Relaxed surfaces of PtSb (P63/mmc)

Miller indices refer to the conventional cell with roughly a = 4.2 Å, c = 5.5 Å. A slab's termination, or an adsorbate's site, needn't be the most stable one. Unless it was free, the lattice is the bulk crystal's, which may come from another functional.

A (10-10) slab with H added as an adsorbate (HPt8Sb8), relaxed in RPBE with the first 8 atoms held:
17
Lattice="4.2542 5.588 0 -4.2542 5.588 0 0 0 20.4204" pbc="T T F"
Sb 0 4.191 6.04
Sb 0 9.779 6.04
Pt -2.127 2.807 7.246
Pt 2.127 2.807 7.246
Pt -2.127 5.575 7.246
Pt 2.127 5.575 7.246
Sb 0 1.397 8.219
Sb 0 6.985 8.219
Sb -2.101 4.192 9.685
Sb 2.101 4.192 9.685
Pt 0 2.748 10.667
Pt 0 5.634 10.675
Pt 0 0 10.828
Pt 0 8.382 10.816
H 0.002 9.775 11.901
Sb -2.126 6.986 11.977
Sb 2.127 6.986 11.977

A (10-10) slab with H added as an adsorbate (HPt8Sb8), relaxed in RPBE with the first 8 atoms held:
17
Lattice="4.2542 5.588 0 -4.2542 5.588 0 0 0 20.4204" pbc="T T F"
Sb 0 4.191 6.04
Sb 0 9.779 6.04
Pt -2.127 2.807 7.246
Pt 2.127 2.807 7.246
Pt -2.127 5.575 7.246
Pt 2.127 5.575 7.246
Sb 0 1.397 8.219
Sb 0 6.985 8.219
Sb -2.127 4.146 9.675
Sb 2.127 4.236 9.675
Pt -0.026 2.793 10.708
Pt 0.026 5.588 10.708
Pt 4.228 5.588 10.708
Pt 0.026 8.381 10.708
Sb -2.127 6.985 11.752
Sb 2.127 6.985 11.911
H -2.127 6.985 13.482
